Relaxed structures: Pm-3m HfIr3(110) on Pm-3m TaIr3(110)

1 cell of HfIr3(110) on 1 of TaIr3(110), with [001] along [001]; the film is strained by −1.0% and −1.0% in the plane and +0.7% along its normal. The learned potential PET-MAD placed the film on the substrate, for up to three pairs of terminations. DFT then relaxed up to 6 Å on each side of the interface, with the rest of the substrate held and the rest of the film rigid, and the same atoms of each slab alone.

The interface (5 Hf, 30 Ir and 5 Ta atoms), relaxed in r2SCAN+rVV10:
40
Lattice="3.886 0 0 0 5.4956 0 0 0 40.32" pbc="T T F"
Ir 1.943 1.356 7.11
Ir 1.946 4.144 7.108
Ta 0.001 0.003 8.283
Ir 0.003 2.75 8.392
Ir 1.945 1.372 9.749
Ir 1.942 4.121 9.75
Ir 0 0.001 11.108
Ta 3.885 2.749 11.091
Ir 1.943 1.374 12.484
Ir 1.943 4.122 12.484
Ta 0 0 13.858
Ir 0 2.748 13.858
Ir 1.943 1.371 15.229
Ir 1.943 4.124 15.229
Ir 0 0 16.599
Ta 0 2.748 16.623
Ir 1.943 1.376 17.974
Ir 1.943 4.12 17.975
Ir 3.885 2.748 19.324
Ta 3.886 0 19.401
Ir 1.943 1.355 20.711
Ir 1.943 4.141 20.711
Ir 3.885 0 22.092
Hf 0 2.748 22.165
Ir 1.943 1.372 23.527
Ir 1.943 4.124 23.527
Hf 0 0 24.932
Ir 3.885 2.748 24.927
Ir 1.943 1.375 26.324
Ir 1.943 4.12 26.327
Ir 0 0 27.723
Hf 0 2.747 27.724
Ir 1.943 1.38 29.12
Ir 1.943 4.114 29.117
Hf 3.885 0 30.492
Ir 0.001 2.747 30.549
Ir 1.943 1.368 31.954
Ir 1.944 4.123 31.958
Hf 0 2.747 33.216
Ir 0.001 5.492 33.201

The strained slab of Pm-3m HfIr3(110) alone (5 Hf and 15 Ir atoms), relaxed in r2SCAN+rVV10:
20
Lattice="3.886 0 0 0 5.4956 0 0 0 25.6" pbc="T T F"
Ir 1.942 1.376 6.615
Ir 1.942 4.119 6.615
Ir 3.885 0 7.912
Hf 3.885 2.748 7.893
Ir 1.942 1.369 9.287
Ir 1.942 4.126 9.287
Ir 3.885 2.748 10.686
Hf 3.885 5.495 10.707
Ir 1.942 1.375 12.078
Ir 1.941 4.12 12.081
Ir 3.885 -0.001 13.477
Hf 3.885 2.747 13.478
Ir 1.942 1.38 14.874
Ir 1.942 4.113 14.872
Hf 3.883 -0.001 16.246
Ir 0 2.746 16.304
Ir 1.942 1.367 17.709
Ir 1.943 4.123 17.713
Hf 3.885 2.747 18.971
Ir 0 5.492 18.956

The interface (5 Hf, 30 Ir and 5 Ta atoms), relaxed in r2SCAN+rVV10:
40
Lattice="3.886 0 0 0 5.4956 0 0 0 40.32" pbc="T T F"
Ta 0.001 2.75 7.141
Ir 0 5.491 7.115
Ir 1.942 1.389 8.294
Ir 1.943 4.103 8.295
Ta 3.884 0 9.731
Ir 3.885 2.747 9.731
Ir 1.943 1.374 11.114
Ir 1.943 4.12 11.116
Ir 0 0 12.495
Ta 0 2.748 12.495
Ir 1.943 1.374 13.869
Ir 1.943 4.122 13.869
Ir 0 2.748 15.223
Ta 0 0 15.268
Ir 1.943 1.373 16.603
Ir 1.943 4.122 16.603
Ir 3.886 0 17.957
Ta 0 2.748 18.045
Ir 1.943 1.392 19.348
Ir 1.943 4.103 19.348
Ir 3.886 2.748 20.735
Hf 0 0 20.801
Ir 1.943 1.371 22.164
Ir 1.943 4.125 22.164
Ir 3.886 0 23.565
Hf 0 2.748 23.567
Ir 1.943 1.381 24.962
Ir 1.943 4.115 24.962
Ir 3.886 2.748 26.359
Hf 3.886 5.495 26.36
Ir 1.943 1.375 27.756
Ir 1.942 4.121 27.759
Ir 0.002 0.001 29.142
Hf 3.884 2.749 29.149
Ir 1.944 1.369 30.542
Ir 1.942 4.127 30.541
Hf 3.885 0.003 31.93
Ir 0.003 2.751 31.992
Ir 1.943 1.385 33.206
Ir 1.946 4.115 33.207

The strained slab of Pm-3m HfIr3(110) alone (5 Hf and 15 Ir atoms), relaxed in r2SCAN+rVV10:
20
Lattice="3.886 0 0 0 5.4956 0 0 0 25.6" pbc="T T F"
Hf 3.885 0.001 6.631
Ir 3.885 2.749 6.67
Ir 1.942 1.39 7.883
Ir 1.942 4.108 7.883
Ir 3.885 0.001 9.287
Hf 3.885 2.749 9.366
Ir 1.942 1.373 10.729
Ir 1.942 4.125 10.729
Hf 3.885 0.001 12.124
Ir 3.885 2.749 12.123
Ir 1.942 1.377 13.52
Ir 1.942 4.122 13.523
Ir 0.001 0.002 14.906
Hf 3.883 2.75 14.913
Ir 1.943 1.37 16.306
Ir 1.941 4.128 16.305
Hf 3.884 0.004 17.694
Ir 0.002 2.752 17.757
Ir 1.942 1.387 18.97
Ir 1.945 4.116 18.971

The interface (5 Hf, 30 Ir and 5 Ta atoms), relaxed in r2SCAN+rVV10:
40
Lattice="3.886 0 0 0 5.4956 0 0 0 40.32" pbc="T T F"
Ta 0.001 2.75 7.14
Ir 0 5.491 7.114
Ir 1.942 1.389 8.293
Ir 1.943 4.103 8.294
Ta 3.884 0 9.73
Ir 3.885 2.747 9.73
Ir 1.943 1.374 11.113
Ir 1.943 4.12 11.115
Ir 0 0 12.494
Ta 0 2.748 12.494
Ir 1.943 1.374 13.868
Ir 1.943 4.122 13.868
Ta 0 0 15.25
Ir 0 2.75 15.232
Ir 1.943 1.369 16.602
Ir 1.943 4.123 16.601
Ir 0 0.014 17.997
Ta 0 2.746 17.994
Ir 1.943 1.359 19.351
Ir 1.943 4.143 19.353
Ir 0 2.835 20.702
Ir 0 0.013 20.767
Ir 1.943 4.146 22.052
Hf 1.943 1.41 22.212
Ir 0 0.02 23.536
Ir 0 2.802 23.547
Ir 1.943 1.403 24.935
Hf 1.943 4.152 24.966
Ir 0 0.033 26.335
Ir 0 2.779 26.338
Hf 1.943 1.405 27.734
Ir 1.943 4.154 27.734
Ir 0 0.038 29.131
Ir 0 2.772 29.128
Hf 1.942 4.154 30.503
Ir 1.944 1.405 30.56
Ir 0 0.026 31.965
Ir 0.001 2.781 31.969
Hf 1.943 1.405 33.227
Ir 1.944 4.15 33.212
